Relaxed point defects in Ca2Al2Sn2O9 (Pbcn)

Each is one defect in a periodic cell, named by the atoms that it adds and removes. Nearby atoms may have rearranged, and its site needn't be the most stable one. Unless it was free, the lattice is the bulk crystal's, which may come from another functional.

Sn in place of one O atom (Al16Ca16O71Sn17, charge +3, atomic moments summing to 0.8 μB), loosely relaxed in r2SCAN:
120
Lattice="8.9948 -5.5003 0 8.9948 5.5003 0 0 0 14.9142" pbc="T T T"
Al 10.42 3.741 0.349
Al 10.441 -1.66 0.351
Al 12.121 1.027 0.403
Al 3.031 1.061 0.424
O 2.386 -0.439 1.03
O 11.093 2.303 1.039
O 8.849 4.097 1.018
O 11.478 -0.451 1.092
O 4.581 1.502 1.075
O 13.653 1.497 1.09
O 10.98 -3.143 1.174
O 8.941 -1.202 1.151
O 7.545 -3.785 1.293
O 5.868 -1.013 1.254
O 15.01 -1.033 1.307
O 7.48 1.668 1.333
Ca 9.486 -4.981 1.994
Ca 3.844 -1.983 2.111
Ca 13.054 -1.965 2.065
Ca 9.603 0.892 2.109
Sn 7.396 -1.939 2.215
Sn 5.848 0.761 2.448
Sn 7.583 3.458 2.445
Sn 14.905 0.731 2.45
Sn 10.151 -2.215 3.336
O 16.533 -0.183 3.338
O 6.084 -2.958 3.376
O 7.434 -0.245 3.351
O 5.981 2.571 3.374
O 4.465 -0.161 3.671
O 13.517 -0.157 3.706
O 8.983 2.599 3.71
O 11.975 -2.955 3.945
O 10.531 -0.267 3.971
O 1.45 -0.168 4.039
O 11.976 2.561 4.011
Sn 3.088 0.706 4.936
Sn 12.133 0.762 4.933
Sn 10.394 3.473 4.977
Ca 5.098 -1.988 5.223
Ca 8.382 -4.878 5.342
Ca 14.139 -1.961 5.264
Ca 8.29 0.813 5.26
Sn 10.445 -1.967 6.048
O 3.033 -1.056 6.086
O 10.476 1.631 6.06
O 10.422 -4.02 6.236
O 12.175 -0.94 6.215
O 13.418 1.517 6.297
O 4.294 1.566 6.293
O 7.034 -3.166 6.396
O 6.401 -0.424 6.358
O 15.558 -0.433 6.413
O 6.883 2.318 6.396
O 9.11 4.16 6.36
O 8.969 -0.909 6.737
Al 5.813 1.073 7.033
Al 14.941 1.082 7.041
Al 7.41 -1.627 7.133
Al 7.565 3.768 7.081
Al 3.132 -1.093 7.875
Al 10.399 1.691 7.862
Al 10.432 -3.985 8.022
Al 12.212 -0.971 8.014
O 10.987 -2.291 8.196
O 4.677 -1.546 8.529
O 11.06 3.168 8.481
O 2.564 0.379 8.632
O 11.437 0.446 8.573
O 8.853 1.312 8.557
O 8.889 -4.314 8.673
O 13.653 -1.573 8.665
O 5.93 1.022 8.801
O 14.95 1.025 8.815
O 7.524 3.797 8.843
O 7.473 -1.739 8.875
Ca 9.513 -0.723 9.602
Ca 3.979 1.935 9.72
Ca 12.901 1.993 9.653
Ca 9.616 4.625 9.691
Sn 7.575 1.998 9.949
Sn 7.575 -3.517 9.989
Sn 5.871 -0.767 9.967
Sn 14.92 -0.751 9.996
O 7.489 0.171 10.832
O 5.972 -2.582 10.893
O 16.48 0.181 10.911
O 5.994 2.913 10.89
O 8.987 -2.599 11.185
O 4.501 0.137 11.219
O 13.487 0.138 11.19
O 8.97 2.869 11.209
O 11.956 -2.556 11.479
O 1.49 0.187 11.513
O 10.474 0.169 11.508
O 11.962 2.937 11.497
Sn 10.375 -3.5 12.416
Sn 3.071 -0.746 12.423
Sn 12.087 -0.747 12.411
Sn 10.384 1.984 12.424
Ca 8.4 -0.742 12.705
Ca 14.05 1.975 12.734
Ca 8.402 4.714 12.748
Ca 5.072 1.994 12.773
O 10.448 -1.708 13.536
O 10.448 3.784 13.519
O 12.023 1.026 13.554
O 3.002 1.073 13.573
O 4.314 -1.509 13.805
O 15.528 0.45 13.807
O 6.534 0.458 13.8
O 6.93 3.188 13.825
O 9.154 -4.25 13.854
O 6.964 -2.277 13.857
O 13.32 -1.486 13.854
O 9.147 1.254 13.861
Al 7.579 -3.796 14.416
Al 5.863 -1.021 14.381
Al 14.901 -1.037 14.437
Al 7.576 1.708 14.46

Sn in place of one O atom (Al16Ca16O71Sn17, charge +1, atomic moments summing to 0.7 μB), loosely relaxed in r2SCAN:
120
Lattice="8.9948 -5.5003 0 8.9948 5.5003 0 0 0 14.9142" pbc="T T T"
Al 10.374 -1.703 0.344
Al 3.064 1.015 0.382
Al 12.078 1.012 0.39
Al 10.421 3.746 0.376
O 8.776 -1.184 0.843
O 10.99 -3.222 0.979
O 2.421 -0.464 1.036
O 11.431 -0.471 1.027
O 4.612 1.462 1.04
O 13.628 1.461 1.031
O 11.066 2.288 1.047
O 8.857 4.161 1.023
O 7.511 -3.849 1.266
O 5.926 -1.044 1.299
O 14.985 -1.045 1.302
O 7.484 1.71 1.312
Ca 9.533 -4.893 1.998
Ca 12.998 -2.011 2.028
Ca 3.899 -2.013 2.12
Ca 9.538 0.843 2.053
Sn 7.531 -1.981 2.317
Sn 14.887 0.738 2.429
Sn 7.586 3.484 2.443
Sn 5.864 0.746 2.455
O 5.958 -2.954 3.336
O 7.481 -0.15 3.345
O 16.519 -0.163 3.345
Sn 10.261 -2.006 3.415
O 5.99 2.58 3.356
O 4.491 -0.176 3.699
O 13.485 -0.156 3.691
O 8.986 2.644 3.706
O 12.133 -3.022 3.947
O 10.465 0.029 3.993
O 1.446 -0.138 4.058
O 12.008 2.622 4.052
Sn 12.118 0.786 4.935
Sn 3.108 0.722 4.96
Sn 10.393 3.497 4.976
Ca 5.096 -1.982 5.211
Ca 14.085 -1.986 5.231
Ca 8.369 0.82 5.247
Ca 8.399 -4.864 5.335
Sn 10.336 -1.994 6.03
O 3.04 -1.043 6.109
O 10.483 1.7 6.105
O 12.134 -0.939 6.212
O 10.435 -4.079 6.297
O 13.424 1.522 6.307
O 7.054 -3.157 6.423
O 6.422 -0.43 6.357
O 15.55 -0.429 6.405
O 4.307 1.545 6.371
O 6.907 2.311 6.389
O 9.105 4.18 6.373
O 8.988 -0.867 6.929
Al 5.849 1.069 7.036
Al 14.946 1.084 7.039
Al 7.557 3.775 7.069
Al 7.415 -1.612 7.168
Al 3.139 -1.088 7.889
Al 10.41 1.7 7.884
Al 12.198 -0.98 7.989
Al 10.444 -4.004 8.052
O 11.005 -2.316 8.223
O 4.684 -1.541 8.544
O 11.077 3.17 8.516
O 11.448 0.445 8.577
O 8.878 1.341 8.613
O 8.894 -4.313 8.707
O 13.65 -1.56 8.651
O 2.563 0.358 8.688
O 5.967 1.013 8.809
O 14.96 1.023 8.816
O 7.509 3.796 8.838
O 7.445 -1.753 8.911
Ca 9.51 -0.734 9.575
Ca 3.99 1.939 9.682
Ca 12.909 1.986 9.656
Ca 9.608 4.617 9.691
Sn 7.572 -3.525 10.015
Sn 5.874 -0.773 9.994
Sn 14.909 -0.753 9.991
Sn 7.574 1.997 9.971
O 5.947 -2.605 10.902
O 7.489 0.169 10.866
O 16.472 0.162 10.916
O 5.982 2.908 10.885
O 8.986 -2.598 11.184
O 4.499 0.135 11.213
O 13.479 0.136 11.183
O 8.963 2.886 11.22
O 11.963 -2.571 11.449
O 1.479 0.164 11.516
O 10.471 0.172 11.487
O 11.964 2.932 11.5
Sn 10.382 -3.509 12.402
Sn 3.079 -0.755 12.427
Sn 12.076 -0.761 12.398
Sn 10.377 1.982 12.418
Ca 8.403 -0.77 12.764
Ca 5.076 1.976 12.769
Ca 14.042 1.971 12.767
Ca 8.404 4.712 12.767
O 10.471 -1.718 13.5
O 3.02 1.042 13.531
O 12.002 1.024 13.537
O 10.458 3.777 13.536
O 9.124 -4.25 13.801
O 6.903 -2.326 13.794
O 4.322 -1.497 13.83
O 13.33 -1.501 13.817
O 6.531 0.434 13.807
O 15.526 0.423 13.785
O 9.132 1.264 13.837
O 6.924 3.176 13.813
Al 7.559 -3.807 14.413
Al 5.888 -1.049 14.436
Al 14.894 -1.049 14.438
Al 7.565 1.695 14.456

Sn in place of one O atom (Al16Ca16O71Sn17, charge +5, atomic moments summing to 0.8 μB), loosely relaxed in r2SCAN:
120
Lattice="8.9948 -5.5003 0 8.9948 5.5003 0 0 0 14.9142" pbc="T T T"
Al 10.401 3.777 0.322
Al 3.069 1.097 0.388
Al 10.463 -1.689 0.485
Al 12.169 1.083 0.463
O 2.403 -0.414 0.972
O 11.106 2.355 1.047
O 11.011 -3.198 1.137
O 11.447 -0.381 1.139
O 4.593 1.54 1.127
O 8.866 4.147 1.067
O 7.588 -4.129 1.156
O 5.73 -0.886 1.202
O 13.708 1.636 1.251
Sn 7.153 -2.217 1.409
O 14.925 -1.067 1.363
O 7.526 1.628 1.362
O 8.953 -1.389 1.534
Ca 9.622 -4.898 2.073
Ca 12.852 -1.994 2.25
Ca 3.717 -1.848 2.162
Ca 9.694 0.926 2.201
Sn 14.934 0.65 2.507
Sn 5.88 0.811 2.483
Sn 7.614 3.461 2.459
O 6.604 -2.811 3.291
O 16.541 -0.201 3.404
O 6.027 2.589 3.421
O 7.535 -0.013 3.509
O 4.544 -0.164 3.706
O 9.024 2.618 3.745
O 13.522 -0.1 3.775
Sn 8.594 -1.619 3.861
O 1.547 -0.212 4.018
O 11.992 2.544 4.008
O 11.994 -2.92 4.213
O 10.486 -0.483 4.154
Sn 3.139 0.683 4.965
Sn 12.155 0.81 5.008
Sn 10.426 3.493 4.998
Ca 5.129 -1.97 5.248
Ca 14.193 -1.985 5.313
Ca 8.378 -4.906 5.397
Ca 8.325 1.046 5.462
Sn 10.839 -2.039 5.635
O 8.93 -1.372 5.99
O 10.391 -3.95 6.111
O 3.06 -1.077 6.088
O 10.517 1.647 6.088
O 12.311 -0.864 6.24
O 6.962 -3.196 6.319
O 6.527 -0.408 6.382
O 15.546 -0.423 6.438
O 4.303 1.503 6.378
O 13.4 1.602 6.354
O 9.103 4.128 6.37
O 6.837 2.356 6.473
Al 7.49 -1.712 7.049
Al 5.831 1.042 7.083
Al 14.911 1.08 7.059
Al 7.554 3.8 7.123
Al 10.393 -3.891 7.906
Al 3.141 -1.043 7.881
Al 10.429 1.724 7.892
O 10.903 -2.197 8.043
Al 12.184 -0.958 8.029
O 8.836 1.262 8.426
O 4.699 -1.489 8.519
O 2.516 0.453 8.54
O 11.076 3.208 8.494
O 8.856 -4.299 8.553
O 11.446 0.476 8.604
O 13.614 -1.579 8.701
O 7.589 -1.728 8.784
O 5.956 1.037 8.838
O 14.945 1.04 8.825
O 7.539 3.806 8.866
Ca 12.918 2.022 9.611
Ca 9.618 4.686 9.631
Ca 9.571 -0.724 9.657
Ca 3.956 1.912 9.715
Sn 7.618 -3.512 9.943
Sn 5.927 -0.754 9.946
Sn 7.606 1.992 9.911
Sn 14.901 -0.748 10.009
O 7.56 0.162 10.798
O 6.066 -2.544 10.897
O 16.486 0.2 10.883
O 6.055 2.926 10.908
O 9.03 2.826 11.149
O 9.008 -2.597 11.171
O 4.537 0.122 11.201
O 13.453 0.121 11.196
O 1.536 0.206 11.428
O 11.943 -2.54 11.489
O 11.982 2.896 11.484
O 10.472 0.136 11.584
Sn 10.387 -3.515 12.404
Sn 3.059 -0.753 12.353
Sn 10.408 1.974 12.438
Sn 12.083 -0.767 12.475
Ca 13.981 1.927 12.623
Ca 8.349 4.576 12.639
Ca 8.453 -0.728 12.683
Ca 5.082 2 12.729
O 3.036 1.036 13.535
O 10.434 3.783 13.488
O 10.369 -1.752 13.645
O 12.064 1.02 13.612
O 9.105 -4.387 13.679
O 4.315 -1.58 13.698
O 15.369 0.375 13.727
O 6.574 0.447 13.753
O 13.264 -1.574 13.894
O 9.158 1.247 13.88
O 6.916 3.166 13.877
O 6.996 -2.298 14.214
Al 7.566 -4.039 14.284
Al 5.749 -0.931 14.298
Al 14.832 -1.108 14.488
Al 7.593 1.696 14.482

Sn in place of one O atom (Al16Ca16O71Sn17, charge -1, atomic moments summing to 0.6 μB), loosely relaxed in r2SCAN:
120
Lattice="8.9948 -5.5003 0 8.9948 5.5003 0 0 0 14.9142" pbc="T T T"
Al 10.345 -1.662 0.34
Al 12.033 1.03 0.394
Al 2.977 1.104 0.419
Al 10.389 3.793 0.382
O 8.732 -1.027 0.596
O 2.406 -0.423 1.037
O 13.596 1.441 0.987
O 11.012 2.31 1.04
O 8.827 4.209 1.022
O 10.879 -3.164 1.054
O 11.366 -0.435 1.064
O 4.509 1.599 1.084
O 7.468 -3.842 1.193
O 5.81 -0.915 1.189
O 14.923 -1.024 1.308
O 7.475 1.763 1.277
Sn 7.461 -1.777 2.016
Ca 9.508 -4.877 2.126
Ca 3.871 -2.006 2.131
Ca 12.825 -1.904 2.235
Ca 9.554 0.8 2.182
Sn 14.904 0.778 2.422
Sn 7.562 3.491 2.447
Sn 5.768 0.861 2.468
O 5.772 -2.868 3.182
O 7.407 0.024 3.252
O 16.488 -0.213 3.375
O 5.939 2.655 3.362
O 4.445 -0.124 3.703
O 13.558 -0.135 3.732
O 8.995 2.625 3.729
Sn 8.517 -2.809 4.062
O 1.468 -0.216 4.141
O 10.633 -0.044 4.091
O 12.041 2.623 4.059
O 12.148 -2.916 4.188
Sn 3.098 0.737 5.034
Sn 12.228 0.822 4.962
Sn 10.437 3.434 5
Ca 5.202 -1.962 5.199
Sn 10.594 -1.85 5.234
Ca 8.457 0.697 5.249
Ca 14.144 -2.042 5.308
Ca 8.526 -5.06 5.567
O 3.084 -1.08 6.131
O 10.546 1.675 6.134
O 10.569 -3.883 6.246
O 12.191 -0.982 6.202
O 13.492 1.54 6.338
O 6.649 -0.507 6.388
O 4.421 1.407 6.425
O 6.985 2.22 6.385
O 7.099 -3.251 6.543
O 15.598 -0.52 6.484
O 9.193 4.024 6.521
O 9.33 -1.11 6.825
Al 5.968 0.954 7.048
Al 7.709 -1.717 7.113
Al 14.981 1.018 7.068
Al 7.595 3.657 7.116
Al 3.144 -1.072 7.9
Al 10.446 1.688 7.9
Al 10.486 -3.833 7.989
Al 12.142 -1.053 7.973
O 8.92 -4.276 8.615
O 11.152 -2.354 8.613
O 4.688 -1.505 8.57
O 13.692 -1.521 8.588
O 2.507 0.381 8.618
O 11.5 0.44 8.571
O 8.904 1.297 8.606
O 11.118 3.157 8.552
O 6.023 1.002 8.824
O 14.977 1.016 8.839
O 7.525 -1.728 8.88
O 7.537 3.756 8.867
Ca 9.594 -0.778 9.557
Ca 3.983 1.954 9.63
Ca 12.935 1.987 9.63
Ca 9.624 4.674 9.616
Sn 7.607 -3.516 9.961
Sn 5.921 -0.775 9.979
Sn 14.916 -0.763 9.974
Sn 7.611 1.975 9.984
O 5.988 -2.605 10.882
O 7.511 0.162 10.893
O 16.511 0.163 10.866
O 6.003 2.908 10.881
O 9 -2.594 11.172
O 4.509 0.135 11.2
O 13.493 0.137 11.179
O 8.995 2.908 11.189
O 12.019 -2.586 11.487
O 1.491 0.184 11.478
O 10.485 0.183 11.476
O 11.977 2.936 11.486
Sn 10.393 -3.494 12.38
Sn 3.063 -0.734 12.396
Sn 12.077 -0.75 12.387
Sn 10.388 2.003 12.4
Ca 14.015 1.972 12.741
Ca 8.383 4.71 12.738
Ca 8.424 -0.761 12.797
Ca 5.037 2.02 12.751
O 10.494 -1.716 13.494
O 11.97 1.037 13.535
O 10.448 3.805 13.528
O 2.987 1.056 13.555
O 9.086 -4.231 13.722
O 15.497 0.416 13.724
O 6.859 -2.315 13.783
O 4.289 -1.503 13.765
O 13.308 -1.472 13.805
O 6.499 0.481 13.761
O 9.091 1.31 13.755
O 6.891 3.206 13.797
Al 5.831 -1.003 14.338
Al 7.527 -3.822 14.363
Al 7.55 1.729 14.434
Al 14.858 -1.029 14.458

Sn in place of one Ca atom (Al16Ca15O72Sn17, charge +2), loosely relaxed in r2SCAN:
120
Lattice="8.9948 -5.5003 0 8.9948 5.5003 0 0 0 14.9142" pbc="T T T"
Al 10.364 -1.733 0.438
Al 3.042 1.049 0.445
Al 12.077 1.022 0.428
Al 10.421 3.816 0.424
O 8.84 -1.211 1.078
O 11.45 -0.494 1.067
O 13.627 1.47 1.123
O 11.038 2.317 1.062
O 10.785 -3.342 1.16
O 2.386 -0.396 1.168
O 4.548 1.543 1.16
O 8.946 4.444 1.238
O 7.741 -3.861 1.329
O 5.953 -1.029 1.347
O 7.546 1.756 1.345
O 15.006 -1.031 1.372
Sn 9.512 -4.762 2.241
Ca 3.909 -1.999 2.153
Ca 12.926 -1.938 2.206
Ca 9.596 0.767 2.164
Sn 7.6 -1.98 2.429
Sn 14.893 0.736 2.492
Sn 5.881 0.758 2.474
Sn 7.59 3.494 2.496
O 16.628 -0.102 3.345
O 6.059 -2.94 3.354
O 7.499 -0.186 3.378
O 6.003 2.58 3.409
O 9.087 -3.048 3.553
O 4.492 -0.155 3.71
O 13.537 -0.146 3.749
O 9.003 2.616 3.692
O 1.455 -0.106 3.898
O 12.014 -2.94 4.029
O 10.525 -0.224 4.017
O 11.975 2.563 4.028
Sn 10.385 3.488 4.948
Sn 10.438 -2.026 4.961
Sn 12.084 0.744 4.977
Sn 3.122 0.757 4.957
Ca 5.096 -1.988 5.278
Ca 14.09 -1.997 5.338
Ca 8.379 0.75 5.29
Ca 8.376 -4.714 5.381
O 2.978 -1.022 6.037
O 10.473 -3.816 6.065
O 12.022 -1.05 6.094
O 10.44 1.698 6.075
O 9.082 -1.319 6.235
O 4.369 1.484 6.349
O 13.343 1.505 6.335
O 9.113 4.26 6.281
O 6.908 -3.184 6.363
O 6.542 -0.434 6.368
O 15.541 -0.431 6.373
O 6.948 2.314 6.375
Al 7.567 -1.71 7.012
Al 5.914 1.047 7.034
Al 14.876 1.047 7.026
Al 7.589 3.798 7.019
Al 3.078 -1.038 7.843
Al 10.406 -3.795 7.859
Al 12.08 -1.045 7.879
Al 10.403 1.7 7.863
O 8.841 -4.244 8.478
O 11.022 -2.301 8.495
O 4.629 -1.48 8.505
O 13.631 -1.501 8.522
O 2.451 0.446 8.492
O 11.451 0.448 8.508
O 8.854 1.246 8.516
O 11.029 3.201 8.475
O 7.546 -1.697 8.779
O 5.951 1.053 8.802
O 14.929 1.052 8.793
O 7.553 3.798 8.786
Ca 9.595 -0.75 9.637
Ca 3.895 1.986 9.619
Ca 12.886 2.006 9.624
Ca 9.6 4.746 9.61
Sn 7.596 -3.488 9.895
Sn 5.894 -0.74 9.913
Sn 14.887 -0.74 9.915
Sn 7.605 2.006 9.916
O 6.002 -2.557 10.833
O 7.495 0.186 10.84
O 16.494 0.197 10.814
O 6.02 2.949 10.849
O 8.998 -2.609 11.158
O 4.506 0.138 11.194
O 13.496 0.136 11.189
O 9.012 2.88 11.174
O 12.009 -2.566 11.525
O 1.529 0.18 11.498
O 10.495 0.167 11.547
O 11.997 2.932 11.543
Sn 10.397 -3.497 12.398
Sn 3.104 -0.741 12.44
Sn 10.395 1.999 12.444
Sn 12.106 -0.749 12.45
Ca 8.404 -0.769 12.723
Ca 5.092 1.99 12.722
Ca 14.083 1.988 12.723
Ca 8.387 4.723 12.672
O 10.462 -1.754 13.594
O 3.023 1.049 13.599
O 12.043 1.036 13.578
O 10.425 3.809 13.583
O 9.131 -4.283 13.751
O 9.14 1.241 13.838
O 6.951 -2.315 13.88
O 4.326 -1.487 13.878
O 13.361 -1.512 13.853
O 15.524 0.444 13.855
O 6.524 0.451 13.857
O 6.996 3.213 13.879
Al 7.616 -3.819 14.433
Al 5.899 -1.045 14.481
Al 14.911 -1.049 14.49
Al 7.589 1.694 14.475

Sn in place of one Ca atom (Al16Ca15O72Sn17, charge +1, atomic moments summing to 0.9 μB), loosely relaxed in r2SCAN:
120
Lattice="8.9948 -5.5003 0 8.9948 5.5003 0 0 0 14.9142" pbc="T T T"
Al 10.391 -1.698 0.412
Al 12.08 1.043 0.414
Al 3.082 1.053 0.419
Al 10.428 3.807 0.414
O 10.974 -3.222 1.083
O 8.854 -1.236 1.081
O 11.452 -0.453 1.059
O 2.477 -0.442 1.079
O 4.608 1.526 1.114
O 13.626 1.487 1.097
O 11.033 2.31 1.058
O 8.919 4.334 1.182
O 7.594 -3.822 1.332
O 5.951 -1.039 1.337
O 7.547 1.727 1.34
O 14.979 -1.042 1.358
Sn 9.54 -4.769 2.24
Ca 3.906 -2.002 2.165
Ca 12.897 -1.971 2.181
Ca 9.599 0.761 2.167
Sn 7.588 -1.988 2.443
Sn 14.883 0.74 2.475
Sn 5.885 0.75 2.468
Sn 7.586 3.48 2.485
O 6.018 -2.938 3.373
O 7.49 -0.184 3.38
O 16.563 -0.146 3.362
O 5.997 2.568 3.404
O 9.017 -2.951 3.662
O 4.495 -0.15 3.719
O 13.518 -0.149 3.737
O 8.992 2.606 3.716
O 1.481 -0.171 3.997
O 10.51 -0.208 4.039
O 11.981 2.557 4.047
O 12.001 -2.941 4.053
Sn 10.412 -2.015 4.973
Sn 3.112 0.746 4.971
Sn 12.088 0.737 4.976
Sn 10.389 3.477 4.972
Ca 8.38 -4.73 5.348
Ca 5.094 -1.992 5.282
Ca 14.087 -1.997 5.312
Ca 8.384 0.751 5.285
O 10.459 -3.81 6.085
O 12.028 -1.051 6.101
O 3.01 -1.038 6.075
O 10.443 1.692 6.093
O 9.107 -1.283 6.307
O 13.346 1.497 6.348
O 9.12 4.249 6.326
O 6.926 -3.186 6.377
O 6.54 -0.436 6.377
O 15.538 -0.434 6.379
O 4.362 1.489 6.36
O 6.947 2.312 6.38
Al 7.573 -1.704 7.021
Al 5.91 1.048 7.031
Al 14.885 1.048 7.028
Al 7.583 3.797 7.024
Al 10.405 -3.799 7.869
Al 3.082 -1.046 7.864
Al 12.081 -1.048 7.879
Al 10.403 1.697 7.873
O 8.848 -4.245 8.508
O 11.032 -2.309 8.507
O 4.631 -1.488 8.526
O 13.63 -1.499 8.533
O 2.45 0.44 8.507
O 11.449 0.441 8.515
O 8.856 1.25 8.531
O 11.034 3.193 8.498
O 7.54 -1.698 8.79
O 5.953 1.052 8.801
O 14.938 1.051 8.797
O 7.543 3.799 8.793
Ca 9.594 -0.756 9.627
Ca 3.898 1.988 9.619
Ca 12.89 1.998 9.621
Ca 9.594 4.743 9.614
Sn 7.597 -3.489 9.908
Sn 5.895 -0.739 9.917
Sn 14.889 -0.74 9.919
Sn 7.6 2.009 9.919
O 6.003 -2.558 10.835
O 7.493 0.19 10.839
O 16.49 0.194 10.826
O 6.011 2.947 10.845
O 9 -2.606 11.161
O 4.501 0.144 11.178
O 13.493 0.143 11.177
O 9.002 2.891 11.171
O 11.999 -2.56 11.511
O 1.515 0.188 11.498
O 10.5 0.184 11.519
O 11.989 2.939 11.518
Sn 10.397 -3.491 12.413
Sn 3.101 -0.738 12.429
Sn 12.101 -0.742 12.436
Sn 10.392 2.008 12.433
Ca 8.399 -0.763 12.72
Ca 5.095 1.993 12.722
Ca 14.087 1.989 12.721
Ca 8.391 4.735 12.697
O 10.454 -1.715 13.56
O 12.039 1.047 13.559
O 3.039 1.051 13.564
O 10.436 3.804 13.564
O 9.127 -4.26 13.772
O 6.953 -2.31 13.849
O 4.352 -1.498 13.821
O 13.363 -1.502 13.823
O 6.531 0.446 13.842
O 15.529 0.44 13.841
O 9.132 1.246 13.814
O 6.978 3.203 13.86
Al 7.597 -3.808 14.448
Al 5.902 -1.048 14.472
Al 14.908 -1.049 14.485
Al 7.587 1.695 14.474

Sn in place of one Al atom (Al15Ca16O72Sn17, charge +1), loosely relaxed in r2SCAN:
120
Lattice="8.9948 -5.5003 0 8.9948 5.5003 0 0 0 14.9142" pbc="T T T"
Al 10.402 -1.716 0.419
Al 3.086 1.032 0.421
Al 12.07 1.032 0.424
Al 10.404 3.781 0.422
O 11.042 -3.202 1.06
O 8.851 -1.27 1.073
O 2.449 -0.454 1.058
O 11.437 -0.453 1.071
O 4.635 1.472 1.082
O 13.621 1.483 1.075
O 11.035 2.296 1.071
O 8.85 4.224 1.071
O 7.524 -3.815 1.335
O 5.955 -1.07 1.335
O 14.944 -1.065 1.339
O 7.536 1.683 1.336
Ca 9.585 -4.762 2.126
Ca 12.907 -2.008 2.129
Ca 9.582 0.746 2.147
Ca 3.892 -2.008 2.155
Sn 7.58 -2.025 2.443
Sn 5.918 0.725 2.444
Sn 14.877 0.726 2.452
Sn 7.593 3.471 2.454
O 6.009 -2.97 3.397
O 7.502 -0.21 3.383
O 16.471 -0.214 3.362
O 6.004 2.536 3.383
O 8.988 -2.904 3.686
O 4.544 -0.193 3.699
O 13.48 -0.157 3.721
O 8.986 2.589 3.72
O 12.017 -2.947 4.027
O 1.542 -0.235 3.985
O 10.467 -0.17 4.07
O 12 2.553 4.069
Sn 10.396 -2.009 4.881
Sn 3.147 0.695 4.884
Sn 12.095 0.736 4.976
Sn 10.384 3.485 4.963
Ca 8.308 -4.759 5.196
Ca 5.104 -2.024 5.276
Ca 14.095 -1.999 5.262
Ca 8.394 0.758 5.269
O 10.43 -3.878 5.891
O 12.018 -1.072 6.107
O 3.036 -1.044 6.096
O 10.439 1.698 6.1
O 4.342 1.459 6.339
O 9.118 4.271 6.331
O 6.938 -3.211 6.399
O 9.198 -1.452 6.445
O 6.588 -0.443 6.381
O 15.526 -0.443 6.389
O 13.342 1.464 6.385
O 6.944 2.311 6.383
Al 7.575 -1.728 7.046
Al 5.906 1.039 7.013
Al 7.583 3.802 7.03
Al 14.893 1.034 7.058
Sn 10.338 -3.733 7.825
Al 3.118 -1.077 7.864
Al 12.139 -0.958 7.874
Al 10.399 1.722 7.87
O 4.66 -1.519 8.531
O 13.662 -1.473 8.528
O 11.453 0.486 8.53
O 8.856 1.268 8.539
O 11.034 3.206 8.514
O 8.701 -4.403 8.606
O 2.532 0.406 8.607
O 11.115 -2.178 8.671
O 7.551 -1.747 8.822
O 5.954 1.037 8.789
O 14.929 1.053 8.835
O 7.54 3.793 8.811
Ca 9.564 -0.69 9.66
Ca 3.973 2.023 9.683
Ca 12.882 1.994 9.652
Ca 9.598 4.645 9.708
Sn 5.884 -0.738 9.934
Sn 14.892 -0.741 9.948
Sn 7.582 2.004 9.926
Sn 7.53 -3.492 10.014
O 7.495 0.178 10.837
O 5.979 2.924 10.844
O 5.956 -2.541 10.887
O 16.469 0.177 10.896
O 9.002 -2.624 11.165
O 4.495 0.146 11.184
O 13.48 0.135 11.188
O 8.975 2.873 11.195
O 11.993 -2.573 11.535
O 1.495 0.185 11.525
O 10.493 0.187 11.528
O 11.965 2.944 11.512
Sn 12.086 -0.75 12.448
Sn 3.095 -0.745 12.443
Sn 10.395 -3.5 12.451
Sn 10.388 2.003 12.452
Ca 8.392 -0.766 12.753
Ca 5.089 1.984 12.766
Ca 14.069 1.975 12.773
Ca 8.395 4.729 12.781
O 10.444 -1.708 13.56
O 3.038 1.038 13.563
O 12.023 1.041 13.565
O 10.45 3.789 13.565
O 9.128 -4.251 13.825
O 6.943 -2.323 13.831
O 4.354 -1.506 13.819
O 13.345 -1.501 13.831
O 6.541 0.426 13.836
O 15.534 0.426 13.842
O 9.127 1.242 13.825
O 6.937 3.174 13.839
Al 7.576 -3.807 14.478
Al 5.903 -1.061 14.475
Al 14.896 -1.059 14.482
Al 7.579 1.69 14.478
